Relaxed structures: Im-3m Na(110) on Pnnm CrB4(001)

6 cells of Na(110) on 3 of CrB4(001), with [1-1-3] along [110]; the film is strained by +3.8% and −0.2% in the plane and −1.8% along its normal. The learned potential PET-MAD placed the film on the substrate, for up to three pairs of terminations. DFT then relaxed up to 6 Å on each side of the interface, with the rest of the substrate held and the rest of the film rigid, and the same atoms of each slab alone.

The interface (B84Cr21Na24), relaxed in r2SCAN+rVV10:
129
Lattice="4.7061 5.4516 0 -9.4122 5.4516 0 0 0 33.6" pbc="T T F"
B -0.994 1.749 7.101
B -3.705 3.704 7.098
B 1.001 3.704 7.098
Cr -9.411 5.452 7.123
Cr -4.705 5.452 7.123
Cr 0.002 5.452 7.123
B -5.7 7.2 7.101
B -0.994 7.201 7.101
B -3.705 9.155 7.098
B 0.652 2.087 7.176
B -5.357 3.367 7.178
B -0.65 3.367 7.178
B -4.054 7.538 7.176
B 0.652 7.538 7.176
B -5.357 8.819 7.178
B -7.791 4.74 8.349
B -3.084 4.74 8.349
B 1.622 4.74 8.349
B -6.33 6.162 8.342
B -1.624 6.162 8.342
B 3.082 6.162 8.342
Cr -2.351 2.726 8.43
B -5.988 4.471 8.377
B -1.282 4.471 8.377
B 3.425 4.471 8.377
B -8.129 6.433 8.377
B -3.423 6.433 8.377
B 1.283 6.433 8.377
Cr -7.057 8.177 8.43
Cr -2.351 8.177 8.43
Cr 0.001 0.001 9.837
B -1.078 1.735 9.823
B 0.756 2.022 9.822
B -5.462 3.431 9.822
B -0.756 3.431 9.822
B -3.627 3.717 9.822
B 1.079 3.717 9.822
Cr -4.705 5.452 9.837
Cr 0.001 5.453 9.837
B -5.784 7.187 9.823
B -1.078 7.187 9.823
B -3.95 7.473 9.822
B 0.756 7.473 9.822
B -5.462 8.882 9.822
B -3.627 9.169 9.822
Cr -2.353 2.726 11.229
Cr 2.353 2.726 11.229
B -5.998 4.47 11.229
B -1.292 4.47 11.229
B 3.414 4.47 11.229
B -7.827 4.734 11.229
B -3.121 4.734 11.229
B 1.585 4.734 11.229
B -6.291 6.169 11.229
B -1.585 6.169 11.229
B 3.121 6.169 11.229
B -8.12 6.434 11.229
B -3.414 6.434 11.229
B 1.292 6.434 11.229
Cr -2.353 8.177 11.229
Cr 0 0 12.626
Cr -4.706 5.452 12.625
Cr 0 5.451 12.626
B -1.071 1.735 12.659
B 0.767 2.004 12.653
B -5.474 3.448 12.652
B -0.767 3.448 12.653
B -3.636 3.716 12.658
B 1.071 3.717 12.659
B -5.777 7.187 12.658
B -1.07 7.187 12.657
B -3.939 7.455 12.652
B 0.768 7.455 12.653
B -5.474 8.9 12.653
B -3.636 9.168 12.657
Cr -2.354 2.725 14.068
Cr 2.354 2.727 14.068
B -6.005 4.479 14.085
B -1.299 4.477 14.086
B 3.408 4.479 14.088
B -7.802 4.747 14.117
B -3.097 4.744 14.121
B 1.611 4.745 14.122
B -6.316 6.16 14.121
B -1.611 6.157 14.117
B 3.095 6.159 14.122
B -8.114 6.427 14.086
B -3.408 6.425 14.086
B 1.297 6.425 14.088
Cr -2.353 8.178 14.064
Cr 0.001 0.001 15.343
B 0.677 2.063 15.333
B -5.387 3.387 15.329
B -0.677 3.389 15.333
Cr -4.707 5.452 15.34
Cr -0.002 5.451 15.343
B -4.026 7.516 15.329
B 0.673 7.512 15.333
B -5.379 8.843 15.333
B -0.998 1.725 15.446
B -3.717 3.724 15.445
B 0.998 3.728 15.447
B -5.696 7.18 15.444
B -1.004 7.172 15.442
B -3.703 9.184 15.442
Na -2.35 5.359 17.145
Na -7.067 5.553 17.146
Na 2.352 5.458 17.169
Na -0.001 2.733 17.884
Na -0.152 8.101 17.878
Na -4.561 8.261 17.878
Na -0.237 0.496 20.646
Na 0.266 4.976 20.646
Na -6.387 4.416 20.718
Na -2.994 6.518 20.718
Na -2.996 2.833 20.764
Na -6.39 8.097 20.773
Na -1.55 3.636 23.672
Na -4.687 5.453 23.672
Na 2.372 5.453 23.672
Na -7.825 7.271 23.672
Na -0.765 7.271 23.672
Na -3.903 9.088 23.672
Na -0.373 0.915 26.574
Na -3.51 2.732 26.574
Na -6.648 4.549 26.574
Na 0.411 4.549 26.574
Na -2.726 6.366 26.574
Na -5.863 8.183 26.574

The strained slab of Im-3m Na(110) alone (Na24), relaxed in r2SCAN+rVV10:
24
Lattice="4.7061 5.4516 0 -9.4122 5.4516 0 0 0 22.4" pbc="T T F"
Na -1.552 3.637 6.878
Na -4.684 5.453 6.88
Na 2.361 5.453 6.881
Na -7.826 7.265 6.866
Na -0.77 7.275 6.881
Na -3.905 9.086 6.876
Na -0.366 0.893 9.725
Na -3.506 2.705 9.727
Na -6.64 4.523 9.727
Na 0.418 4.521 9.732
Na -2.715 6.342 9.729
Na -5.857 8.156 9.723
Na -1.543 3.626 12.631
Na -4.681 5.443 12.631
Na 2.379 5.443 12.631
Na -7.818 7.26 12.631
Na -0.759 7.26 12.631
Na -3.896 9.078 12.631
Na -0.366 0.904 15.533
Na -3.504 2.721 15.533
Na -6.641 4.538 15.533
Na 0.418 4.539 15.533
Na -2.719 6.356 15.533
Na -5.857 8.173 15.533
